Relaxed structures from a DFT study of an O vacancy near the interface of amorphous Al2O3 on amorphous SiO2

They can include metastable forms and reference structures, such as a clean host or a free molecule. Learned potentials proposed many of the starting structures, and made any amorphous part.

A periodic cell (Al52O147Si35, charge +2), relaxed in r2SCAN:
234
Lattice="11 0 0 0 11 0 0 0 24.3453" pbc="T T T"
Al 2.408 8.454 0.048
Al 5.315 1.019 0.13
Al 2.493 2.97 0.147
O 2.874 6.386 0.182
Si 7.143 7.469 0.231
O 4.211 8.752 0.275
O 1.043 2.004 0.356
Si 8.908 5.206 0.417
O 4.061 2.202 0.502
Al 5.993 4.86 0.58
O 2.404 10.323 0.594
Al 0.907 0.259 0.737
Al 10.506 2.847 0.846
O 9.409 1.579 1.142
O 7.652 4.39 1.105
O 6.084 6.588 1.151
O 8.097 8.369 1.232
Al 9.846 7.81 1.254
O 9.551 6.09 1.646
Al 3.86 9.996 1.629
O 5.134 0.205 1.715
O 1.898 8.04 1.697
O 2.637 3.772 1.756
Al 2.384 6.343 1.931
O 5.434 4.154 2.067
Al 4.163 2.999 2.185
O 10.912 3.575 2.396
O 0.616 10.9 2.474
Al 8.501 1.308 2.557
O 10.521 8.58 2.607
Al 7.394 9.14 2.821
O 7.487 10.879 2.766
O 1.183 5.573 2.947
Al 5.437 6.818 2.903
O 5.767 8.522 2.884
Al 1.263 9.229 2.877
Al 7.128 4.147 2.997
Al 10.32 5.184 2.993
O 7.078 2.313 3.082
Al 5.921 0.897 3.25
Al 1.511 3.716 3.194
O 3.696 6.462 3.164
O 3.062 9.904 3.184
O 4.417 2.019 3.617
O 8.756 4.421 3.673
Al 0.322 0.905 3.905
O 9.601 1.389 3.945
O 1.664 2.022 3.866
O 6.373 5.66 3.915
O 8.364 8.406 4.067
O 10.158 6.303 4.324
Al 10.192 8.031 4.331
O 2.774 4.093 4.416
O 0.977 8.579 4.508
Al 3.862 10.311 4.69
O 5.547 10.855 4.664
Al 3.04 5.78 4.76
Al 3.155 2.36 4.98
Al 9.124 5.217 5.339
Al 9.409 2.389 5.4
O 10.883 3.323 5.401
O 0.242 10.923 5.436
O 2.989 0.56 5.596
O 3.558 8.821 5.609
O 4.41 5.73 5.811
Al 6.222 5.966 5.756
Al 7.877 8.243 5.785
O 8.376 3.669 6.048
O 8.005 6.418 6.021
Al 1.872 8.348 5.956
O 1.991 6.605 6.089
O 6.098 7.758 6.133
O 7.967 10.063 6.098
Al 6.497 0.055 6.214
O 9.832 8.377 6.17
Al 9.689 10.444 6.429
Al 1.587 0.169 6.575
O 6.544 1.695 6.596
O 9.487 1.25 6.73
O 3.525 2.984 6.677
O 10.304 5.493 6.712
Al 4.723 8.537 6.884
Al 10.977 3.936 7.016
O 6.103 4.622 7.025
Al 7.111 3.189 7.146
O 5.59 10.016 7.25
Al 4.339 4.566 7.253
O 1.676 9.526 7.338
Al 9.813 6.929 7.587
O 1.263 1.466 7.702
O 1.541 4.248 7.679
Al 1.833 5.962 7.787
Al 2.51 2.819 8.233
O 10.119 10.495 8.179
Al 10.499 1.325 8.321
O 3.526 5.888 8.319
O 10.129 3.12 8.374
O 0.468 6.979 8.437
O 8.771 8.13 8.513
O 3.987 8.761 8.522
O 8.721 5.702 8.746
O 7.356 3.297 8.959
O 4.239 3.633 8.978
Al 2.408 9.382 8.996
Al 5.703 9.621 8.983
Al 8.937 9.721 9.22
Al 8.977 4.054 9.334
O 7.319 10.393 9.322
Al 7.748 7.006 9.385
O 6.214 7.914 9.592
O 5.053 0.123 9.723
Al 5.822 3.639 9.829
O 1.923 2.734 9.929
O 2.414 10.853 9.963
Al 3.698 5.324 10.098
O 10.818 1.039 10.178
O 1.745 5.452 10.196
Al 0.673 6.878 10.209
O 1.876 8.217 10.31
O 5.609 5.28 10.393
Al 6.667 0.639 10.511
Al 1.566 1.242 10.783
O 9.505 9.87 10.846
O 8.281 1.233 10.947
O 9.759 4.168 10.897
O 5.909 2.397 11.118
O 7.774 6.76 11.13
O 3.982 6.864 11.094
Al 3.996 10.813 11.081
Si 9.642 0.42 11.208
Al 5.828 6.955 11.154
O 10.333 7.252 11.195
Al 1.516 3.957 11.269
Si 2.919 7.98 11.609
O 3.325 4.133 11.689
O 3.676 9.321 11.887
O 5.835 10.873 11.947
O 3.096 0.99 12.046
Si 9.053 7.069 12.126
O 0.94 2.367 12.18
O 7.574 3.988 12.276
Si 9.157 4.297 12.389
Si 6.435 2.937 12.607
O 0.917 4.931 12.637
O 10.175 0.631 12.729
O 5.964 7.754 12.737
O 2.018 7.371 12.796
O 9.245 5.763 13.062
O 8.556 8.235 13.161
Si 10.779 2.031 13.29
Si 3.707 3.995 13.274
O 9.723 3.214 13.417
O 5.31 3.823 13.371
Si 6.076 0.227 13.498
O 6.858 1.661 13.53
Si 1.691 5.963 13.558
Si 3.234 1.093 13.671
Si 7.037 8.424 13.688
O 3.095 2.668 14.016
O 3.117 5.296 14.054
O 4.637 0.48 14.189
O 6.833 9.968 14.181
O 2.111 0.177 14.395
O 0.179 1.801 14.841
O 0.774 6.362 14.828
O 6.905 7.626 15.186
Si 1.053 0.645 15.514
O 0.128 10.431 16.048
Si 0.084 6.492 16.235
O 10.417 7.962 16.446
O 9.866 5.455 16.555
Si 6.639 6.994 16.556
O 1.846 1.211 16.787
O 5.236 6.659 17.133
Si 10.765 9.347 17.156
O 1.149 6.249 17.417
O 7.798 6.692 17.551
O 1.509 3.638 17.679
O 8.721 1.505 17.84
O 3.229 8.067 17.795
Si 8.981 5.605 17.889
O 9.37 9.856 17.941
Si 1.789 2.114 18.095
O 8.236 4.187 18.102
Si 1.74 5.082 18.349
Si 4.109 6.813 18.323
O 0.834 9.159 18.333
O 3.321 5.417 18.447
Si 8.588 0.076 18.5
Si 8.162 2.767 18.804
Si 2.346 8.942 18.847
O 3.207 1.99 18.877
O 3.024 10.381 18.99
O 0.659 1.52 19.131
O 6.636 2.351 19.15
O 9.728 6.187 19.181
O 7.437 10.91 19.566
Si 3.378 0.695 19.84
O 0.994 5.072 19.782
O 4.735 7.156 19.777
O 9.101 2.597 20.085
O 4.921 0.553 20.234
Si 6.4 1.115 20.19
O 2.404 8.127 20.243
Si 10.678 5.743 20.454
Si 0.757 1.299 20.758
Si 3.714 7.538 21.031
O 2.305 0.868 21.066
O 10.635 0.225 21.188
O 9.755 4.744 21.323
O 0.315 2.654 21.524
Si 9.774 3.16 21.474
O 0.143 6.851 21.467
O 6.807 1.566 21.635
O 3.379 6.246 21.908
O 4.413 8.681 21.92
O 9.982 8.969 22.084
Si 10.007 10.505 22.544
O 8.898 2.595 22.685
Si 0.111 7.943 22.652
O 8.493 0.015 22.811
Si 7.773 1.455 22.942
O 1.619 8.461 22.873
O 2.505 4.106 23.224
Si 3.437 5.407 23.301
Si 5.087 9.202 23.285
O 5.167 10.781 23.283
O 6.492 8.406 23.469
O 4.973 4.961 23.576
O 8.063 6.309 23.865
O 10.88 10.644 23.858
O 10.604 7.493 24.108
O 6.85 1.759 24.207
O 10.047 4.254 24.227

A periodic cell (Al52O147Si35, charge +1, net moment 1 μB), relaxed in r2SCAN:
234
Lattice="11 0 0 0 11 0 0 0 24.3453" pbc="T T T"
Al 2.378 8.455 0.033
Al 5.302 1.013 0.112
Al 2.469 2.939 0.131
O 2.863 6.375 0.171
Si 7.125 7.447 0.213
O 4.186 8.735 0.297
O 1.017 1.966 0.352
Si 8.912 5.205 0.406
O 4.029 2.169 0.496
Al 6.002 4.832 0.552
O 2.389 10.326 0.597
Al 0.884 0.234 0.796
Al 10.499 2.844 0.853
O 7.661 4.382 1.109
O 6.073 6.564 1.144
O 9.393 1.595 1.162
Al 9.854 7.824 1.197
O 8.085 8.357 1.203
O 9.54 6.102 1.638
Al 3.848 9.999 1.613
O 5.13 0.201 1.713
O 2.623 3.742 1.747
O 1.867 8.027 1.679
Al 2.377 6.339 1.911
O 5.434 4.122 2.04
Al 4.155 2.975 2.161
O 10.909 3.566 2.408
O 0.627 10.887 2.53
Al 8.495 1.293 2.568
O 10.513 8.561 2.588
Al 7.4 9.119 2.8
O 7.483 10.861 2.767
O 1.183 5.566 2.934
Al 5.434 6.798 2.883
O 5.779 8.496 2.893
Al 1.255 9.208 2.876
Al 7.128 4.13 2.975
Al 10.315 5.186 2.971
O 7.074 2.297 3.094
Al 5.915 0.883 3.242
Al 1.511 3.709 3.185
O 3.689 6.453 3.151
O 3.066 9.872 3.175
O 4.409 2.009 3.608
O 8.753 4.414 3.664
Al 0.318 0.903 3.937
O 1.661 2.016 3.869
O 6.361 5.635 3.901
O 9.589 1.362 3.963
O 8.365 8.39 4.057
O 10.164 6.284 4.322
Al 10.184 8.012 4.311
O 2.766 4.086 4.415
O 0.968 8.561 4.506
Al 3.036 5.772 4.746
Al 3.858 10.289 4.679
O 5.54 10.842 4.661
Al 3.151 2.347 4.969
Al 9.119 5.196 5.324
Al 9.399 2.356 5.418
O 10.886 3.261 5.421
O 0.237 10.907 5.456
O 2.983 0.539 5.587
O 3.552 8.802 5.605
Al 6.216 5.946 5.738
O 4.404 5.715 5.801
Al 7.875 8.222 5.772
O 8.373 3.649 6.041
O 8 6.396 6.004
Al 1.865 8.329 5.953
O 1.988 6.587 6.087
O 6.096 7.737 6.127
O 7.962 10.039 6.094
Al 6.493 0.034 6.207
O 9.828 8.353 6.162
Al 9.685 10.416 6.435
Al 1.591 0.146 6.579
O 6.542 1.673 6.592
O 9.467 1.219 6.75
O 3.523 2.961 6.668
O 10.3 5.463 6.7
Al 4.722 8.518 6.876
Al 10.978 3.909 7.016
O 6.099 4.6 7.008
Al 7.107 3.17 7.137
Al 4.335 4.545 7.24
O 5.586 9.998 7.245
O 1.679 9.505 7.34
Al 9.812 6.902 7.577
O 1.265 1.441 7.705
O 1.544 4.223 7.676
Al 1.837 5.938 7.786
Al 2.513 2.794 8.232
O 10.121 10.462 8.181
Al 10.5 1.297 8.326
O 3.532 5.865 8.309
O 10.131 3.095 8.371
O 0.465 6.95 8.428
O 8.767 8.104 8.504
O 3.989 8.737 8.515
O 8.717 5.676 8.729
O 7.357 3.279 8.946
O 4.243 3.608 8.964
Al 2.416 9.366 8.998
Al 5.697 9.598 8.981
Al 8.932 9.694 9.218
Al 8.979 4.032 9.327
O 7.314 10.367 9.318
Al 7.744 6.979 9.374
O 6.213 7.891 9.585
O 5.046 0.097 9.723
Al 5.825 3.617 9.818
O 1.931 2.699 9.928
O 2.418 10.831 9.97
Al 3.704 5.298 10.09
O 10.82 1.012 10.174
O 1.752 5.424 10.176
Al 0.679 6.849 10.201
O 1.883 8.189 10.294
O 5.616 5.259 10.375
Al 6.662 0.617 10.508
Al 1.567 1.213 10.799
O 9.503 9.845 10.84
O 8.281 1.208 10.93
O 9.78 4.152 10.879
O 5.912 2.374 11.101
O 7.778 6.731 11.115
O 3.989 6.833 11.087
Al 4.004 10.796 11.103
Si 9.641 0.395 11.203
Al 5.836 6.932 11.153
O 10.332 7.229 11.171
Al 1.523 3.926 11.259
Si 2.925 7.951 11.597
O 3.338 4.104 11.665
O 3.693 9.284 11.87
O 5.821 10.871 11.947
O 3.069 0.935 12.086
Si 9.058 7.047 12.112
O 0.938 2.343 12.177
O 7.59 3.962 12.23
Si 9.172 4.274 12.372
Si 6.451 2.919 12.587
O 0.932 4.908 12.614
O 10.177 0.605 12.718
O 5.981 7.733 12.73
O 2.011 7.348 12.771
O 9.254 5.739 13.042
O 8.568 8.22 13.131
Si 10.781 2 13.296
O 5.331 3.815 13.341
Si 3.727 3.98 13.253
O 9.725 3.187 13.398
Si 6.086 0.217 13.501
O 6.874 1.647 13.509
Si 1.702 5.938 13.543
Si 3.232 1.078 13.716
Si 7.056 8.404 13.686
O 3.113 2.667 14.005
O 3.146 5.292 14.013
O 4.654 0.476 14.196
O 6.849 9.953 14.151
O 2.14 0.196 14.507
O 0.172 1.769 14.838
O 0.798 6.311 14.81
O 6.95 7.612 15.169
Si 1.002 0.615 15.582
O 0.11 10.354 16.015
Si 0.065 6.457 16.2
O 10.375 7.904 16.345
O 9.882 5.373 16.473
Si 6.643 7.045 16.564
O 1.674 1.208 16.905
O 5.206 6.941 17.138
Si 10.608 9.293 17.116
O 1.123 6.266 17.395
O 7.742 6.489 17.495
O 1.565 3.678 17.709
O 9.165 9.72 17.741
Si 8.973 5.443 17.8
O 3.149 8.236 17.849
O 8.792 1.338 17.938
O 8.286 4.013 17.997
Si 1.772 2.154 18.183
Si 1.759 5.142 18.345
Si 4.064 6.987 18.322
O 0.678 9.11 18.326
O 3.327 5.554 18.397
O 3.244 1.987 18.843
Si 8.207 2.609 18.768
Si 8.851 10.924 18.803
Si 2.17 8.998 18.913
O 6.664 2.266 19.145
O 9.711 6.084 19.075
O 2.714 10.464 19.227
O 0.709 1.683 19.334
O 7.381 10.779 19.543
O 1.022 5.141 19.788
O 4.685 7.256 19.793
Si 3.367 0.768 19.91
Si 6.417 0.975 20.121
O 9.104 2.661 20.107
O 4.903 0.459 20.171
O 2.304 8.094 20.258
Si 10.65 5.784 20.387
Si 0.849 1.463 20.953
Si 3.634 7.552 21.033
O 2.446 1.184 21.208
O 9.743 4.85 21.335
O 0.043 6.986 21.328
O 10.978 0.258 21.548
Si 9.691 3.265 21.487
O 6.736 1.457 21.605
O 0.224 2.764 21.69
O 3.349 6.233 21.899
O 4.305 8.681 21.966
O 9.917 9.045 22.145
Si 0.037 7.96 22.608
O 8.69 2.815 22.659
Si 10.059 10.547 22.693
O 8.596 0.199 22.846
Si 7.711 1.544 22.884
O 1.549 8.456 22.883
O 2.489 4.093 23.227
Si 3.422 5.394 23.288
Si 5.05 9.18 23.291
O 5.147 10.753 23.305
O 6.451 8.371 23.453
O 4.958 4.949 23.568
O 8.027 6.275 23.851
O 10.54 7.397 24.037
O 10.753 10.45 24.133
O 6.798 1.804 24.178
O 10.067 4.255 24.246

A periodic cell (Al52O147Si35, charge -2, net moment 2 μB), relaxed in r2SCAN:
234
Lattice="11 0 0 0 11 0 0 0 24.3453" pbc="T T T"
Al 2.398 8.436 0.036
Al 5.327 1.002 0.104
Al 2.481 2.92 0.12
O 2.862 6.357 0.177
Si 7.133 7.433 0.216
O 4.206 8.698 0.318
O 1.031 1.95 0.352
Si 8.902 5.174 0.401
O 4.048 2.16 0.482
Al 5.99 4.819 0.551
O 2.428 10.307 0.602
Al 0.92 0.212 0.771
Al 10.502 2.813 0.836
O 7.646 4.361 1.107
O 6.077 6.551 1.144
O 9.406 1.56 1.164
Al 9.858 7.779 1.224
O 8.097 8.334 1.215
O 9.519 6.061 1.649
Al 3.882 9.972 1.626
O 5.145 0.201 1.718
O 2.624 3.707 1.746
O 1.878 8.018 1.687
Al 2.375 6.326 1.911
O 5.428 4.108 2.041
Al 4.159 2.949 2.156
O 10.903 3.54 2.396
O 0.636 10.864 2.512
Al 8.502 1.28 2.568
O 10.522 8.533 2.603
Al 7.404 9.107 2.804
O 7.493 10.847 2.777
O 1.167 5.545 2.907
Al 5.426 6.796 2.882
O 5.774 8.499 2.871
Al 1.267 9.189 2.889
Al 7.119 4.121 2.979
Al 10.307 5.154 2.978
O 7.078 2.284 3.088
Al 1.508 3.694 3.175
O 3.683 6.441 3.155
O 3.077 9.864 3.185
Al 5.919 0.875 3.251
O 4.41 2.001 3.615
O 8.747 4.392 3.673
Al 0.325 0.877 3.924
O 1.652 2.008 3.88
O 6.354 5.629 3.894
O 9.604 1.364 3.959
O 8.367 8.379 4.062
O 10.163 6.266 4.322
Al 10.19 7.997 4.33
O 2.756 4.082 4.409
O 0.974 8.546 4.523
Al 3.857 10.286 4.698
O 5.543 10.838 4.671
Al 3.027 5.767 4.763
Al 3.151 2.352 4.977
Al 9.12 5.187 5.338
Al 9.405 2.369 5.409
O 10.868 3.317 5.413
O 0.246 10.904 5.456
O 2.989 0.55 5.594
O 3.548 8.806 5.629
Al 6.209 5.943 5.735
O 4.4 5.702 5.808
Al 7.87 8.215 5.779
O 8.364 3.642 6.05
O 7.986 6.386 5.988
Al 1.864 8.321 5.988
O 1.978 6.572 6.108
O 6.086 7.74 6.103
O 7.966 10.041 6.093
Al 6.492 0.028 6.223
O 9.819 8.344 6.174
Al 9.687 10.423 6.435
Al 1.597 0.159 6.592
O 6.538 1.665 6.622
O 9.482 1.231 6.737
O 3.515 2.975 6.674
O 10.282 5.478 6.723
Al 4.718 8.499 6.905
Al 10.983 3.932 7.026
O 6.098 4.601 7.013
Al 7.102 3.169 7.153
Al 4.337 4.552 7.261
O 5.595 9.981 7.258
O 1.67 9.523 7.36
Al 9.804 6.909 7.619
O 1.255 1.467 7.702
O 1.545 4.244 7.694
Al 1.844 5.961 7.836
Al 2.518 2.808 8.249
O 10.105 10.479 8.184
Al 10.495 1.312 8.331
O 3.548 5.875 8.337
O 10.122 3.111 8.37
O 0.447 6.957 8.465
O 8.753 8.117 8.526
O 3.987 8.76 8.547
O 8.708 5.695 8.748
O 7.357 3.299 8.959
O 4.249 3.61 8.968
Al 2.41 9.384 9.021
Al 5.689 9.612 9.005
Al 8.918 9.71 9.228
Al 8.978 4.049 9.34
O 7.307 10.395 9.326
Al 7.722 6.993 9.405
O 6.207 7.925 9.64
O 5.037 0.126 9.72
Al 5.823 3.647 9.834
O 1.921 2.728 9.94
O 2.408 10.854 9.986
Al 3.709 5.34 10.133
O 10.818 1.038 10.176
O 1.753 5.455 10.183
Al 0.666 6.876 10.243
O 1.877 8.211 10.323
O 5.604 5.286 10.405
Al 6.651 0.648 10.518
Al 1.571 1.239 10.816
O 9.511 9.868 10.838
O 8.28 1.225 10.935
O 9.782 4.155 10.888
O 5.905 2.403 11.107
O 7.775 6.732 11.14
O 3.99 6.872 11.128
Al 4.015 10.824 11.12
Si 9.641 0.415 11.207
Al 5.85 6.97 11.234
O 10.314 7.252 11.2
Al 1.514 3.957 11.276
Si 2.916 7.981 11.636
O 3.323 4.142 11.683
O 3.663 9.327 11.905
O 5.794 10.916 11.947
O 3.082 0.989 12.072
O 0.934 2.368 12.188
O 7.585 3.975 12.221
Si 9.041 7.072 12.158
Si 9.165 4.286 12.382
Si 6.437 2.948 12.601
O 0.911 4.943 12.617
O 10.187 0.617 12.717
O 1.989 7.371 12.792
O 6.002 7.754 12.793
O 9.258 5.741 13.05
O 8.563 8.233 13.162
Si 10.78 2.01 13.311
O 5.314 3.853 13.335
Si 3.711 4.021 13.279
O 9.713 3.186 13.397
Si 6.093 0.227 13.513
O 6.863 1.675 13.507
Si 1.652 5.97 13.582
Si 3.237 1.107 13.707
Si 7.063 8.373 13.843
O 3.107 2.693 14.01
O 3.095 5.312 14.037
O 6.884 9.991 14.116
O 4.65 0.505 14.191
O 2.123 0.212 14.444
O 0.173 1.776 14.846
O 0.719 6.36 14.813
O 6.992 7.665 15.275
Si 1.037 0.629 15.58
O 0.187 10.378 16.064
Si 0.007 6.511 16.239
O 10.386 7.984 16.406
O 9.839 5.428 16.498
O 1.804 1.274 16.823
Si 6.784 7.842 16.926
O 5.328 7.012 17.174
Si 10.612 9.37 17.205
O 1.139 6.281 17.359
O 8.425 1.365 17.618
O 7.75 6.651 17.552
O 1.594 3.703 17.691
Si 7.833 10.719 17.738
Si 8.858 5.559 17.802
O 3.154 8.21 17.866
O 9.297 9.934 17.889
Si 1.808 2.179 18.138
O 8.273 4.073 18.072
Si 1.804 5.18 18.312
Si 4.179 6.997 18.258
O 3.366 5.578 18.367
O 0.699 9.114 18.383
Si 8.121 2.569 18.639
O 3.247 2.014 18.863
Si 2.2 8.983 18.911
O 9.754 6.132 19.052
O 0.713 1.622 19.22
O 6.6 2.335 19.212
O 2.762 10.461 19.165
O 7.24 10.788 19.333
O 1.064 5.156 19.762
O 4.676 7.246 19.81
Si 3.349 0.762 19.893
O 9.109 2.46 19.951
Si 6.395 0.952 20.055
O 4.859 0.51 20.254
Si 10.651 5.737 20.331
O 2.297 8.136 20.302
Si 0.789 1.371 20.835
Si 3.629 7.536 21.013
O 2.371 1.112 21.171
O 9.711 4.728 21.177
Si 9.645 3.144 21.305
O 10.899 0.154 21.391
O 0.038 6.832 21.421
O 6.783 1.276 21.573
O 0.177 2.661 21.591
O 3.329 6.222 21.9
O 4.295 8.637 22
O 9.92 8.954 22.174
O 8.685 2.749 22.543
Si 0.044 7.874 22.631
Si 10.08 10.485 22.629
Si 7.736 1.469 22.831
O 8.635 0.134 22.9
O 1.544 8.405 22.908
O 2.481 4.081 23.229
Si 3.41 5.387 23.276
Si 5.052 9.153 23.297
O 5.128 10.725 23.331
O 6.469 8.368 23.463
O 4.947 4.939 23.568
O 8.03 6.258 23.852
O 10.846 10.461 24.039
O 6.825 1.77 24.131
O 10.559 7.346 24.082
O 10.037 4.212 24.232

A periodic cell (Al52O147Si35, charge +1, net moment 1 μB), relaxed in r2SCAN:
234
Lattice="11 0 0 0 11 0 0 0 24.3453" pbc="T T T"
Al 5.318 1.019 0.124
Al 2.479 2.955 0.148
Al 2.394 8.448 0.053
O 2.862 6.383 0.197
Si 7.125 7.465 0.24
O 4.195 8.754 0.295
O 1.025 1.992 0.357
Si 8.891 5.204 0.424
O 4.053 2.191 0.499
Al 5.976 4.857 0.582
O 2.387 10.329 0.598
Al 0.883 0.249 0.749
Al 10.492 2.842 0.847
O 7.635 4.387 1.114
O 9.399 1.574 1.156
O 6.066 6.584 1.163
O 8.084 8.362 1.242
Al 9.835 7.804 1.258
Al 3.84 10.013 1.624
O 5.13 0.207 1.718
O 9.527 6.085 1.66
O 1.885 8.041 1.705
O 2.624 3.743 1.764
Al 2.372 6.347 1.94
O 5.42 4.143 2.068
Al 4.155 2.981 2.181
O 10.9 3.562 2.404
O 0.606 10.892 2.49
Al 8.492 1.299 2.568
O 10.513 8.569 2.617
Al 7.389 9.128 2.833
O 7.48 10.868 2.779
O 1.169 5.563 2.937
Al 5.424 6.81 2.914
O 5.767 8.508 2.914
Al 1.253 9.222 2.889
Al 7.117 4.139 2.997
Al 10.308 5.173 2.993
O 7.067 2.304 3.088
Al 1.501 3.708 3.197
O 3.681 6.457 3.18
O 3.058 9.902 3.186
Al 5.912 0.889 3.256
O 4.407 2.012 3.621
O 8.745 4.412 3.678
Al 0.312 0.898 3.917
O 1.654 2.014 3.876
O 6.36 5.646 3.918
O 9.591 1.378 3.958
O 8.362 8.394 4.077
O 10.158 6.287 4.331
Al 10.188 8.015 4.34
O 2.755 4.089 4.427
O 0.976 8.562 4.518
Al 3.857 10.297 4.695
O 5.539 10.848 4.672
Al 3.031 5.771 4.781
Al 3.146 2.352 4.984
Al 9.12 5.202 5.345
Al 9.403 2.376 5.414
O 10.874 3.312 5.407
O 0.237 10.91 5.443
O 2.982 0.547 5.599
O 3.553 8.808 5.615
O 4.406 5.718 5.82
Al 6.217 5.953 5.759
Al 7.875 8.229 5.795
O 7.998 6.403 6.017
Al 1.867 8.333 5.972
O 8.369 3.656 6.052
O 1.989 6.593 6.12
O 6.094 7.744 6.14
O 7.963 10.05 6.102
Al 6.492 0.042 6.222
O 9.828 8.364 6.176
Al 9.685 10.43 6.438
Al 1.583 0.155 6.582
O 6.545 1.681 6.599
O 9.483 1.236 6.74
O 3.526 2.97 6.675
O 10.297 5.481 6.72
Al 4.718 8.523 6.891
Al 10.981 3.928 7.02
O 6.102 4.608 7.023
Al 7.107 3.177 7.154
Al 4.34 4.552 7.264
O 1.673 9.516 7.346
O 5.586 10.001 7.255
Al 9.809 6.912 7.606
O 1.261 1.458 7.7
O 1.548 4.236 7.678
Al 1.837 5.948 7.834
Al 2.517 2.806 8.237
O 10.118 10.481 8.183
Al 10.501 1.314 8.33
O 3.54 5.873 8.332
O 10.128 3.111 8.371
O 0.458 6.971 8.451
O 8.76 8.118 8.515
O 3.98 8.745 8.523
O 8.715 5.693 8.746
O 7.356 3.292 8.96
O 4.249 3.609 8.97
Al 2.408 9.374 9.009
Al 5.703 9.604 8.992
Al 8.936 9.708 9.227
Al 8.977 4.045 9.337
O 7.319 10.381 9.321
Al 7.74 6.995 9.399
O 6.208 7.904 9.6
O 5.05 0.106 9.72
Al 5.823 3.63 9.838
O 1.924 2.726 9.926
O 2.417 10.849 9.963
Al 3.706 5.323 10.118
O 10.824 1.031 10.177
O 1.742 5.449 10.171
Al 0.662 6.875 10.23
O 1.873 8.208 10.316
O 5.604 5.273 10.397
Al 6.665 0.626 10.517
Al 1.575 1.235 10.792
O 9.518 9.861 10.844
O 8.286 1.218 10.937
O 9.772 4.157 10.889
O 5.91 2.377 11.11
O 7.767 6.739 11.134
O 3.981 6.862 11.106
Al 4.01 10.807 11.097
Si 9.648 0.409 11.209
Al 5.835 6.953 11.189
O 10.312 7.248 11.194
Al 1.512 3.953 11.261
Si 2.914 7.973 11.625
O 3.322 4.135 11.677
O 3.661 9.319 11.895
O 5.823 10.867 11.945
O 3.096 0.987 12.044
Si 9.038 7.067 12.145
O 0.941 2.365 12.175
O 7.578 3.962 12.239
Si 9.157 4.287 12.381
Si 6.44 2.919 12.603
O 0.91 4.936 12.612
O 10.188 0.623 12.725
O 5.969 7.758 12.749
O 1.998 7.364 12.796
O 9.246 5.745 13.053
O 8.545 8.226 13.165
Si 10.784 2.026 13.289
O 5.311 3.811 13.344
Si 3.711 3.998 13.268
O 9.718 3.198 13.404
Si 6.086 0.2 13.503
O 6.866 1.642 13.517
Si 1.671 5.954 13.564
Si 3.241 1.094 13.673
Si 7.031 8.363 13.778
O 3.095 2.671 14.004
O 3.105 5.292 14.038
O 4.644 0.483 14.182
O 6.838 9.954 14.181
O 2.116 0.185 14.396
O 0.19 1.808 14.836
O 0.745 6.328 14.825
O 6.932 7.563 15.203
Si 1.064 0.656 15.522
O 0.142 10.446 16.05
Si 0.052 6.486 16.238
O 10.441 7.983 16.413
O 9.825 5.479 16.561
O 1.856 1.237 16.785
Si 6.637 7.56 16.784
Si 10.758 9.355 17.149
O 5.308 6.699 17.181
O 1.137 6.248 17.402
O 7.816 6.828 17.609
O 1.507 3.649 17.701
O 8.634 1.53 17.777
O 3.205 8.067 17.816
Si 8.899 5.69 17.874
O 9.359 9.891 17.899
Si 1.79 2.127 18.105
O 8.201 4.237 18.122
Si 1.754 5.107 18.347
Si 4.159 6.827 18.293
O 0.809 9.168 18.343
Si 8.492 0.079 18.392
O 3.328 5.441 18.435
Si 8.123 2.8 18.769
O 3.207 1.993 18.885
Si 2.324 8.935 18.854
O 2.99 10.384 19.005
O 0.665 1.505 19.135
O 6.602 2.376 19.152
O 9.739 6.193 19.165
O 7.4 10.921 19.52
Si 3.368 0.694 19.843
O 1.014 5.099 19.788
O 4.699 7.167 19.8
O 9.08 2.575 20.043
O 4.907 0.549 20.241
Si 6.382 1.119 20.164
O 2.362 8.148 20.27
Si 10.668 5.746 20.424
Si 0.76 1.294 20.762
Si 3.677 7.536 21.026
O 2.311 0.887 21.083
O 10.672 0.209 21.243
O 9.742 4.736 21.291
Si 9.752 3.154 21.422
O 0.294 2.656 21.503
O 0.115 6.833 21.48
O 6.794 1.545 21.619
O 3.34 6.25 21.924
O 4.369 8.668 21.95
O 9.951 8.956 22.114
Si 10 10.493 22.567
O 8.884 2.605 22.654
Si 0.082 7.92 22.657
O 8.49 0.023 22.818
Si 7.765 1.461 22.915
O 1.582 8.458 22.898
O 2.484 4.104 23.241
Si 3.414 5.408 23.304
Si 5.064 9.194 23.291
O 5.153 10.773 23.295
O 6.472 8.403 23.482
O 4.951 4.959 23.585
O 8.038 6.301 23.874
O 10.836 10.603 23.913
O 10.58 7.456 24.116
O 6.845 1.767 24.189
O 10.028 4.249 24.241
